Relaxed structures from a DFT study of a free-standing 1.84 nm thick (110) film of CuAl2 (I4/mcm); 17 atomic layers, both faces Al-terminated and cut 1.35 Å above the next Al layer, with 4.9 N atoms/nm² adsorbed in an ordered layer on the top face

They can include metastable forms, forms that only their symmetry keeps from distorting, and reference structures, such as a clean host or a free molecule. Many lattices were held, and may come from another functional.

A film (18 Al, 8 Cu and 1 N atoms), relaxed in PBEsol:
27
Lattice="4.7938 0 0 2.3969 4.2391 0 0 0 32" pbc="T T F"
Al 4.784 0.754 7.577
Al 4.811 3.498 7.584
Al 2.396 2.13 8.815
Cu 1.197 0.008 9.721
Cu 3.594 0.013 9.742
Al 4.795 2.131 10.444
Al 2.384 0.784 11.84
Al 2.382 3.477 11.84
Al 4.762 2.135 13.168
Cu 1.168 0.02 13.95
Cu 3.565 0.012 13.967
Al 2.365 2.136 14.726
Al 4.75 0.788 16.08
Al 4.749 3.488 16.084
Al 2.331 2.142 17.421
Cu 1.132 0.018 18.199
Cu 3.532 0.026 18.228
Al 4.716 2.145 18.966
Al 2.328 0.808 20.316
Al 2.326 3.496 20.345
Al 4.626 2.182 21.655
Cu 3.495 0.031 22.448
Cu 1.111 0.137 22.419
Al 2.291 2.153 23.278
N 6.19 3.392 24.374
Al 4.716 0.723 24.674
Al 4.386 3.326 24.656

A film (18 Al, 8 Cu and 1 N atoms), relaxed in PBEsol:
27
Lattice="4.7938 0 0 2.3969 4.2391 0 0 0 32" pbc="T T F"
Al 4.788 0.765 7.577
Al 4.762 3.508 7.582
Al 2.381 2.14 8.816
Cu 1.18 0.021 9.737
Cu 3.578 0.02 9.717
Al 4.776 2.141 10.441
Al 2.377 0.793 11.833
Al 2.379 3.484 11.833
Al 4.774 2.141 13.16
Cu 3.573 0.022 13.938
Cu 1.176 0.022 13.954
Al 2.376 2.142 14.71
Al 4.756 0.795 16.063
Al 4.756 3.493 16.068
Al 2.351 2.154 17.403
Cu 1.153 0.035 18.206
Cu 3.551 0.035 18.176
Al 4.76 2.158 18.94
Al 2.341 0.832 20.288
Al 2.341 3.518 20.319
Al 4.824 2.203 21.625
Cu 1.163 0.054 22.419
Cu 3.548 0.157 22.388
Al 2.367 2.174 23.245
N 3.259 3.411 24.343
Al 4.734 0.742 24.644
Al 5.063 3.343 24.62

A film (18 Al, 8 Cu and 1 N atoms), relaxed in PBEsol:
27
Lattice="4.7938 0 0 2.3969 4.2391 0 0 0 32" pbc="T T F"
Al 4.794 0.749 7.545
Al 4.82 3.492 7.55
Al 2.407 2.123 8.781
Cu 1.208 0.001 9.687
Cu 3.606 0.004 9.707
Al 4.805 2.123 10.41
Al 2.403 0.771 11.806
Al 2.401 3.464 11.804
Al 4.792 2.117 13.132
Cu 3.596 4.237 13.913
Cu 5.993 4.235 13.93
Al 2.395 2.116 14.687
Al 4.802 0.761 16.043
Al 4.802 3.46 16.042
Al 2.408 2.108 17.382
Cu 3.605 4.227 18.156
Cu 6.005 4.228 18.187
Al 4.792 2.11 18.923
Al 2.422 0.773 20.272
Al 2.422 3.461 20.301
Al 4.739 2.143 21.608
Cu 1.219 0.094 22.372
Cu 6.001 4.235 22.406
Al 2.4 2.115 23.224
N 6.3 3.347 24.325
Al 4.832 0.674 24.632
Al 4.497 3.273 24.608

A film (18 Al, 8 Cu and 1 N atoms), relaxed in PBEsol:
27
Lattice="4.7938 0 0 2.3969 4.2391 0 0 0 32" pbc="T T F"
Al 4.794 0.767 7.519
Al 4.794 3.507 7.519
Al 2.389 2.137 8.764
Cu 1.196 0.014 9.662
Cu 3.593 0.021 9.662
Al 4.792 2.137 10.377
Al 2.402 0.791 11.768
Al 2.402 3.482 11.768
Al 4.798 2.137 13.1
Cu 1.201 0.025 13.877
Cu 3.598 0.01 13.877
Al 2.403 2.137 14.653
Al 4.772 0.789 15.999
Al 4.772 3.485 15.999
Al 2.338 2.137 17.339
Cu 1.149 0.002 18.123
Cu 3.546 0.032 18.123
Al 4.75 2.137 18.887
Al 2.322 0.787 20.26
Al 2.322 3.487 20.26
Al 4.637 2.137 21.588
Cu 1.084 0.114 22.383
Cu 5.878 4.16 22.383
Al 2.298 2.137 23.416
Al 4.556 0.643 24.584
Al 4.556 3.631 24.584
N 3.54 2.137 24.817

A film (18 Al, 8 Cu and 1 N atoms), relaxed in r2SCAN:
27
Lattice="4.7938 0 0 2.3969 4.2391 0 0 0 32" pbc="T T F"
Al 4.791 0.773 7.528
Al 4.791 3.5 7.528
Al 2.39 2.137 8.778
Cu 1.194 0.016 9.663
Cu 3.591 0.019 9.663
Al 4.787 2.137 10.371
Al 2.398 0.793 11.77
Al 2.398 3.481 11.77
Al 4.788 2.137 13.103
Cu 1.195 0.021 13.877
Cu 3.592 0.013 13.877
Al 2.39 2.137 14.646
Al 4.779 0.788 16.002
Al 4.779 3.485 16.002
Al 2.349 2.137 17.34
Cu 1.162 0.003 18.127
Cu 3.558 0.032 18.127
Al 4.764 2.137 18.86
Al 2.335 0.781 20.266
Al 2.335 3.492 20.266
Al 4.647 2.137 21.562
Cu 1.084 0.126 22.389
Cu 5.877 4.148 22.389
Al 2.319 2.137 23.383
Al 4.518 0.615 24.619
Al 4.518 3.658 24.619
N 3.554 2.137 24.765

A film (18 Al, 8 Cu and 1 N atoms), relaxed in r2SCAN:
27
Lattice="4.7938 0 0 2.3969 4.2391 0 0 0 32" pbc="T T F"
Al 4.821 0.743 7.584
Al 4.794 3.474 7.579
Al 2.404 2.107 8.838
Cu 3.604 4.223 9.732
Cu 6 4.227 9.716
Al 4.803 2.106 10.431
Al 2.4 0.761 11.83
Al 2.4 3.45 11.828
Al 4.79 2.103 13.158
Cu 5.99 4.22 13.934
Cu 3.594 4.224 13.95
Al 2.393 2.102 14.701
Al 4.795 0.753 16.063
Al 4.794 3.449 16.059
Al 2.394 2.092 17.389
Cu 3.592 4.21 18.203
Cu 5.987 4.213 18.169
Al 4.777 2.09 18.912
Al 2.399 0.71 20.32
Al 2.396 3.408 20.28
Al 4.704 2.021 21.6
Cu 5.985 4.072 22.391
Cu 3.569 4.154 22.415
Al 2.35 2.03 23.186
N 1.451 0.841 24.314
Al 4.463 0.979 24.634
Al 4.814 3.568 24.677
